Relaxed structures from a DFT study of AlCl adsorbed on Ni(111)

They can include metastable forms and reference structures, such as a clean host or a free molecule. Learned potentials proposed many of the starting structures, and made any amorphous part.

A slab (AlClNi64, net moment 38.6 μB), relaxed in rev-vdW-DF2 with the first 32 atoms held:
66
Lattice="9.8909 0 0 -4.9455 8.5658 0 0 0 22.5" pbc="T T F"
Ni 0 0 6
Ni 2.473 0 6
Ni 4.946 0 6
Ni 7.418 0 6
Ni -1.236 2.141 6
Ni 1.236 2.141 6
Ni 3.709 2.141 6
Ni 6.182 2.141 6
Ni -2.473 4.283 6
Ni 0 4.283 6
Ni 2.473 4.283 6
Ni 4.946 4.283 6
Ni -3.709 6.424 6
Ni -1.236 6.424 6
Ni 1.236 6.424 6
Ni 3.709 6.424 6
Ni 0 1.428 8.019
Ni 2.473 1.428 8.019
Ni 4.946 1.428 8.019
Ni 7.418 1.428 8.019
Ni -1.236 3.569 8.019
Ni 1.236 3.569 8.019
Ni 3.709 3.569 8.019
Ni 6.182 3.569 8.019
Ni -2.473 5.71 8.019
Ni 0 5.71 8.019
Ni 2.473 5.71 8.019
Ni 4.946 5.71 8.019
Ni -3.709 7.852 8.019
Ni -1.236 7.852 8.019
Ni 1.236 7.852 8.019
Ni 3.709 7.852 8.019
Ni 1.241 0.711 10.037
Ni 3.713 0.715 10.043
Ni 6.187 0.711 10.036
Ni 8.659 0.708 10.034
Ni 0.007 2.854 10.034
Ni 2.481 2.852 10.03
Ni 4.947 2.851 10.029
Ni 7.421 2.854 10.033
Ni -1.231 4.994 10.036
Ni 1.241 4.998 10.029
Ni 3.714 4.994 10.018
Ni 6.186 4.997 10.029
Ni -2.472 7.134 10.043
Ni 0.008 7.134 10.042
Ni 2.474 7.133 10.029
Ni 4.953 7.133 10.03
Ni 0.006 -0.001 12.034
Ni 7.421 -0.001 12.033
Ni -1.231 2.139 12.03
Ni 1.24 2.136 12.034
Ni 3.714 2.142 12.05
Ni 6.188 2.137 12.032
Ni -2.465 4.28 12.032
Ni 0.002 4.28 12.033
Ni 2.453 4.266 12.03
Ni 4.975 4.266 12.031
Ni -3.707 6.42 12.05
Ni -1.232 6.422 12.036
Ni 1.243 6.42 12.048
Ni 3.714 6.45 12.03
Ni -2.468 8.563 12.037
Ni 0.004 8.563 12.036
Al 3.713 4.995 13.877
Cl 3.714 4.997 15.971

A slab (AlClNi64, net moment 38.6 μB), relaxed in rev-vdW-DF2 with the first 32 atoms held:
66
Lattice="9.8909 0 0 -4.9455 8.5658 0 0 0 22.5" pbc="T T F"
Ni 0 0 6
Ni 2.473 0 6
Ni 4.946 0 6
Ni 7.418 0 6
Ni -1.236 2.141 6
Ni 1.236 2.141 6
Ni 3.709 2.141 6
Ni 6.182 2.141 6
Ni -2.473 4.283 6
Ni 0 4.283 6
Ni 2.473 4.283 6
Ni 4.946 4.283 6
Ni -3.709 6.424 6
Ni -1.236 6.424 6
Ni 1.236 6.424 6
Ni 3.709 6.424 6
Ni 0 1.428 8.019
Ni 2.473 1.428 8.019
Ni 4.946 1.428 8.019
Ni 7.418 1.428 8.019
Ni -1.236 3.569 8.019
Ni 1.236 3.569 8.019
Ni 3.709 3.569 8.019
Ni 6.182 3.569 8.019
Ni -2.473 5.71 8.019
Ni 0 5.71 8.019
Ni 2.473 5.71 8.019
Ni 4.946 5.71 8.019
Ni -3.709 7.852 8.019
Ni -1.236 7.852 8.019
Ni 1.236 7.852 8.019
Ni 3.709 7.852 8.019
Ni 1.237 0.709 10.043
Ni 3.717 0.709 10.042
Ni 6.183 0.709 10.03
Ni 8.662 0.708 10.03
Ni 7.423 2.85 10.034
Ni 0.005 2.853 10.037
Ni 2.477 2.857 10.043
Ni 4.95 2.852 10.036
Ni -1.229 4.995 10.034
Ni 1.245 4.993 10.03
Ni 3.711 4.993 10.029
Ni 6.185 4.995 10.033
Ni -2.468 7.135 10.036
Ni 0.005 7.139 10.029
Ni 2.477 7.136 10.018
Ni 4.95 7.139 10.029
Ni 7.423 0.025 12.031
Ni -1.23 2.141 12.034
Ni 1.241 2.139 12.037
Ni 3.714 2.139 12.036
Ni 6.185 2.141 12.033
Ni -2.468 4.28 12.031
Ni 0.004 4.278 12.034
Ni 2.477 4.283 12.05
Ni 4.952 4.278 12.032
Ni -3.702 6.421 12.032
Ni -1.234 6.422 12.033
Ni 1.216 6.407 12.03
Ni 3.739 6.408 12.031
Ni -4.943 8.562 12.05
Ni -2.468 8.563 12.036
Ni 0.007 8.562 12.048
Al 2.476 7.134 13.878
Cl 2.474 7.127 15.973

A slab (AlClNi64, net moment 38.7 μB), relaxed in rev-vdW-DF2 with the first 32 atoms held:
66
Lattice="9.8909 0 0 -4.9455 8.5658 0 0 0 22.5" pbc="T T F"
Ni 0 0 6
Ni 2.473 0 6
Ni 4.946 0 6
Ni 7.418 0 6
Ni -1.236 2.141 6
Ni 1.236 2.141 6
Ni 3.709 2.141 6
Ni 6.182 2.141 6
Ni -2.473 4.283 6
Ni 0 4.283 6
Ni 2.473 4.283 6
Ni 4.946 4.283 6
Ni -3.709 6.424 6
Ni -1.236 6.424 6
Ni 1.236 6.424 6
Ni 3.709 6.424 6
Ni 0 1.428 8.019
Ni 2.473 1.428 8.019
Ni 4.946 1.428 8.019
Ni 7.418 1.428 8.019
Ni -1.236 3.569 8.019
Ni 1.236 3.569 8.019
Ni 3.709 3.569 8.019
Ni 6.182 3.569 8.019
Ni -2.473 5.71 8.019
Ni 0 5.71 8.019
Ni 2.473 5.71 8.019
Ni 4.946 5.71 8.019
Ni -3.709 7.852 8.019
Ni -1.236 7.852 8.019
Ni 1.236 7.852 8.019
Ni 3.709 7.852 8.019
Ni 1.241 0.712 10.024
Ni 3.716 0.712 10.026
Ni 6.186 0.71 10.037
Ni 8.656 0.713 10.026
Ni 0.007 2.849 10.039
Ni 2.475 2.849 10.04
Ni 4.948 2.854 10.038
Ni 7.424 2.853 10.037
Ni -1.233 4.997 10.039
Ni 1.241 4.994 10.034
Ni 3.715 4.998 10.04
Ni 6.186 4.992 10.026
Ni -2.468 7.135 10.024
Ni 0.001 7.135 10.039
Ni 2.481 7.135 10.039
Ni 4.95 7.136 10.024
Ni 2.497 0.009 12.035
Ni 4.951 -0.001 12.033
Ni 7.421 0 12.033
Ni 9.876 0.008 12.034
Ni -1.235 2.139 12.033
Ni 3.716 2.139 12.035
Ni 6.186 2.139 12.035
Ni -2.469 4.278 12.033
Ni 0.005 4.28 12.033
Ni 2.477 4.28 12.033
Ni 4.951 4.279 12.035
Ni 1.241 6.421 12.033
Ni 6.186 6.399 12.035
Ni 1.241 2.134 12.051
Ni -1.236 6.424 12.05
Ni 3.718 6.424 12.051
Al -3.704 7.85 13.889
Cl -3.708 7.843 15.984
